Relaxed structures from a DFT study of one Ni atom on free-standing pristine monolayer 1H-WSe2, at 4% biaxial tension

They can include metastable forms and reference structures, such as a clean host or a free molecule. Learned potentials proposed many of the starting structures, and made any amorphous part.

A slab (NiSe54W27, net moment 2 μB), relaxed in r2SCAN+rVV10:
82
Lattice="15.4402 8.9144 0 -15.4402 8.9144 0 0 0 17" pbc="T T F"
Se 1.717 0.992 6.44
Se -3.435 3.96 6.434
Se 0.001 3.96 6.434
Se 3.432 3.96 6.43
Se 6.864 3.964 6.429
Se -12.011 6.936 6.434
Se -8.578 6.933 6.424
Se -5.148 6.934 6.424
Se -1.717 6.929 6.428
Se 1.714 6.934 6.424
Se 5.145 6.933 6.425
Se 8.577 6.937 6.433
Se -10.295 9.907 6.43
Se -6.865 9.905 6.424
Se -3.43 9.904 6.429
Se -0.003 9.904 6.429
Se 3.431 9.904 6.425
Se 6.862 9.907 6.43
Se 10.289 9.907 6.44
Se -5.145 12.876 6.433
Se -1.716 12.873 6.44
Se 1.712 12.875 6.433
Se 5.142 12.878 6.428
Se 8.575 12.875 6.43
Se 12.014 6.937 6.469
Se 13.724 9.898 6.47
Se -0.007 15.851 6.47
W -8.58 4.954 8.048
W -5.151 4.958 8.049
W 1.718 4.958 8.049
W 5.147 4.954 8.049
W -10.287 7.924 8.049
W -6.863 7.924 8.045
W -3.433 7.922 8.048
W 0 7.922 8.048
W 3.43 7.924 8.046
W 6.854 7.924 8.049
W -8.577 10.896 8.048
W -5.151 10.89 8.048
W 1.718 10.889 8.049
W 5.144 10.896 8.048
W 0.021 1.99 8.067
W 3.434 1.983 8.059
W -1.717 4.952 8.054
W 8.577 4.953 8.054
W -13.706 7.938 8.067
W 10.273 7.939 8.067
W 13.724 7.923 8.082
W -1.716 10.891 8.058
W 8.573 10.898 8.058
W 11.986 10.905 8.067
W -3.429 13.843 8.066
W -0.003 13.842 8.067
W 3.43 13.867 8.054
Se 1.728 0.998 9.691
Se -1.717 1.088 9.742
Se -6.867 3.969 9.672
Se -3.443 3.979 9.677
Se 0.009 3.979 9.677
Se 3.434 3.968 9.673
Se 6.86 3.961 9.671
Se -11.99 6.934 9.677
Se -8.574 6.934 9.669
Se -5.15 6.938 9.669
Se -1.717 6.935 9.67
Se 1.717 6.937 9.67
Se 5.141 6.934 9.67
Se 8.557 6.934 9.677
Se 11.923 6.884 9.741
Se -10.287 9.905 9.673
Se -6.865 9.901 9.669
Se -3.436 9.898 9.672
Se 0.002 9.898 9.672
Se 3.432 9.901 9.669
Se 6.854 9.905 9.672
Se 10.279 9.912 9.691
Se -5.157 12.859 9.676
Se -1.717 12.861 9.69
Se 1.725 12.858 9.677
Se 5.147 12.876 9.671
Se 0.085 15.797 9.741
Ni -1.715 16.836 10.576

A slab (NiSe54W27), relaxed in r2SCAN+rVV10:
82
Lattice="15.4402 8.9144 0 -15.4402 8.9144 0 0 0 17" pbc="T T F"
Se -6.842 3.952 6.43
Se -3.414 3.952 6.44
Se 3.454 3.951 6.44
Se -8.561 6.923 6.428
Se -5.128 6.92 6.429
Se -1.698 6.919 6.433
Se 1.738 6.919 6.433
Se 5.168 6.92 6.429
Se 8.601 6.923 6.428
Se -10.274 9.895 6.433
Se -6.841 9.892 6.424
Se -3.411 9.894 6.424
Se 0.02 9.889 6.428
Se 3.451 9.894 6.424
Se 6.881 9.892 6.424
Se 10.314 9.896 6.433
Se -8.559 12.866 6.429
Se -5.128 12.864 6.424
Se -1.693 12.864 6.43
Se 1.733 12.864 6.43
Se 5.168 12.864 6.424
Se -3.408 15.835 6.433
Se 0.02 15.832 6.44
Se 3.448 15.835 6.433
Se -1.69 0.982 6.469
Se 0.02 3.943 6.47
Se -13.711 9.896 6.47
W -8.56 4.94 8.048
W -6.843 7.913 8.048
W -3.415 7.918 8.049
W 3.454 7.918 8.049
W 6.883 7.913 8.048
W -8.551 10.883 8.049
W -5.127 10.883 8.045
W -1.696 10.882 8.048
W 1.736 10.882 8.048
W 5.167 10.883 8.045
W 8.591 10.883 8.049
W -3.415 13.849 8.049
W 3.455 13.849 8.049
W -6.841 13.855 8.048
W -3.431 1.983 8.067
W 0.02 1.969 8.08
W -5.131 4.943 8.058
W 5.17 4.942 8.058
W -1.718 4.95 8.067
W 1.758 4.95 8.067
W -10.274 7.912 8.054
W 0.02 7.912 8.054
W 10.313 7.912 8.054
W -11.97 10.897 8.067
W 0.02 13.85 8.058
W -1.693 16.802 8.066
W 1.733 16.802 8.067
Se -3.425 3.957 9.69
Se 0.02 4.048 9.741
Se 3.464 3.958 9.69
Se -8.557 6.92 9.67
Se -5.131 6.928 9.672
Se -1.706 6.939 9.677
Se 1.746 6.939 9.677
Se 5.17 6.928 9.672
Se 8.596 6.92 9.67
Se -13.62 9.844 9.741
Se 13.659 9.844 9.741
Se -10.253 9.893 9.677
Se -6.838 9.893 9.669
Se -3.414 9.897 9.669
Se 0.02 9.894 9.67
Se 3.453 9.897 9.669
Se 6.878 9.893 9.669
Se 10.293 9.893 9.677
Se -8.551 12.864 9.672
Se -5.129 12.86 9.669
Se -1.699 12.858 9.672
Se 1.739 12.858 9.672
Se 5.169 12.86 9.669
Se 8.59 12.864 9.672
Se -3.422 15.818 9.676
Se 0.02 15.82 9.69
Se 3.461 15.818 9.677
Ni 0.02 1.969 10.576

A slab (NiSe54W27, net moment 2 μB), relaxed in r2SCAN+rVV10:
82
Lattice="15.4402 8.9144 0 -15.4402 8.9144 0 0 0 17" pbc="T T F"
Se -6.853 3.956 6.793
Se -3.426 3.959 6.818
Se -0.001 4.021 6.789
Se 3.424 3.959 6.818
Se 6.851 3.956 6.793
Se -11.959 6.904 6.789
Se -8.566 6.928 6.797
Se -5.142 6.933 6.783
Se -1.718 6.947 6.797
Se 1.716 6.948 6.797
Se 5.14 6.933 6.783
Se 8.563 6.928 6.797
Se 11.956 6.903 6.788
Se -10.3 9.901 6.818
Se -6.866 9.9 6.783
Se -3.435 9.909 6.783
Se -0.001 9.917 6.793
Se 3.433 9.91 6.784
Se 6.864 9.9 6.783
Se 10.297 9.901 6.818
Se -5.159 12.867 6.797
Se -1.717 12.883 6.818
Se 1.715 12.883 6.818
Se 5.157 12.867 6.797
Se -1.71 0.987 6.964
Se 1.709 0.987 6.964
Se -0.001 15.855 6.964
W -8.562 4.943 8.415
W 8.56 4.943 8.414
W -5.147 4.966 8.418
W -1.709 4.985 8.437
W 1.707 4.985 8.438
W 5.145 4.966 8.418
W -10.27 7.901 8.437
W -6.849 7.923 8.409
W -3.439 7.937 8.409
W -0.001 7.943 8.415
W 3.437 7.937 8.409
W 6.846 7.924 8.409
W 10.268 7.901 8.437
W -8.568 10.888 8.418
W -5.155 10.883 8.408
W -1.729 10.889 8.418
W 1.726 10.889 8.418
W 5.153 10.883 8.409
W 8.565 10.888 8.418
W -3.465 13.857 8.437
W 3.462 13.857 8.438
W -3.479 2.008 8.465
W 3.477 2.008 8.465
W -0.001 2.194 8.546
W -13.541 7.818 8.546
W 13.539 7.817 8.545
W -0.001 13.813 8.465
Ni -0.001 0 9.367
Se -6.858 3.959 10.037
Se 6.856 3.959 10.037
Se -8.538 6.92 10.039
Se -5.144 6.944 10.036
Se 5.142 6.944 10.036
Se 8.536 6.92 10.039
Se -1.726 6.975 10.039
Se 1.724 6.975 10.039
Se -6.856 9.896 10.036
Se -3.443 9.903 10.036
Se -0.001 9.911 10.037
Se 3.441 9.903 10.036
Se 6.854 9.896 10.036
Se -5.179 12.847 10.039
Se 5.177 12.847 10.04
Se -3.45 4.006 10.059
Se 3.448 4.006 10.059
Se -0.001 4.12 10.133
Se -11.873 6.854 10.133
Se 11.871 6.854 10.133
Se -10.247 9.898 10.059
Se 10.245 9.898 10.059
Se -1.746 12.839 10.058
Se 1.744 12.839 10.059
Se -1.868 1.077 10.217
Se 1.866 1.077 10.217
Se -0.002 15.675 10.217

A slab (NiSe54W27), relaxed in r2SCAN+rVV10:
82
Lattice="15.4402 8.9144 0 -15.4402 8.9144 0 0 0 17" pbc="T T F"
Se 3.385 4.126 6.797
Se -8.346 6.792 6.788
Se 11.867 6.885 6.849
Se 1.657 1.113 6.876
Se -3.423 3.961 6.879
Se -0.047 4.047 6.854
Se -11.762 6.808 6.853
Se -5.085 6.915 6.875
Se 8.504 6.883 6.869
Se -1.719 6.977 6.867
Se 1.677 6.997 6.879
Se 5.113 6.953 6.879
Se -10.422 9.798 6.94
Se -6.907 9.876 6.88
Se -3.465 9.91 6.874
Se 3.414 9.926 6.877
Se 6.865 9.862 6.869
Se 10.269 9.853 6.877
Se 13.645 9.915 6.887
Se -0.02 9.955 6.878
Se -8.649 12.822 6.883
Se -5.223 12.841 6.882
Se 5.243 12.798 6.866
Se 8.648 12.797 6.871
Se -1.801 12.861 6.871
Se 1.704 12.932 6.901
Se -0.182 15.814 6.896
W -0.107 2.123 8.501
W 3.341 2.315 8.501
W -5.115 4.928 8.5
W 8.496 4.914 8.501
W -1.726 5.009 8.5
W 1.678 5.016 8.5
W 5.093 4.97 8.501
W -9.927 7.632 8.5
W -6.8 7.878 8.5
W -3.415 7.939 8.5
W 6.832 7.903 8.5
W 10.203 7.865 8.501
W 13.508 7.88 8.501
W -0.03 7.979 8.5
W 3.403 7.957 8.5
W -12.321 8.64 8.501
W -8.638 10.838 8.501
W 8.582 10.835 8.5
W -5.197 10.864 8.5
W -1.764 10.904 8.5
W 1.705 10.932 8.5
W 5.172 10.852 8.5
W 11.963 10.888 8.5
W -3.52 13.848 8.501
W -0.107 13.833 8.501
W 3.56 13.763 8.5
W 6.975 13.796 8.5
Ni 0.637 17.367 8.502
Se 1.657 1.113 10.125
Se -3.423 3.961 10.121
Se -0.047 4.047 10.147
Se -11.761 6.808 10.147
Se -5.085 6.915 10.124
Se 8.503 6.883 10.132
Se -1.719 6.977 10.133
Se 1.677 6.997 10.121
Se 5.113 6.953 10.122
Se -10.422 9.798 10.061
Se -6.907 9.875 10.121
Se -3.465 9.909 10.126
Se 3.414 9.926 10.123
Se 6.865 9.863 10.131
Se 10.269 9.853 10.124
Se 13.645 9.915 10.114
Se -0.02 9.954 10.121
Se -8.649 12.822 10.118
Se -5.223 12.841 10.119
Se 5.244 12.798 10.134
Se 8.648 12.797 10.129
Se -1.801 12.861 10.13
Se 1.705 12.931 10.099
Se -0.183 15.814 10.106
Se 3.385 4.127 10.204
Se -8.346 6.791 10.212
Se 11.867 6.885 10.152
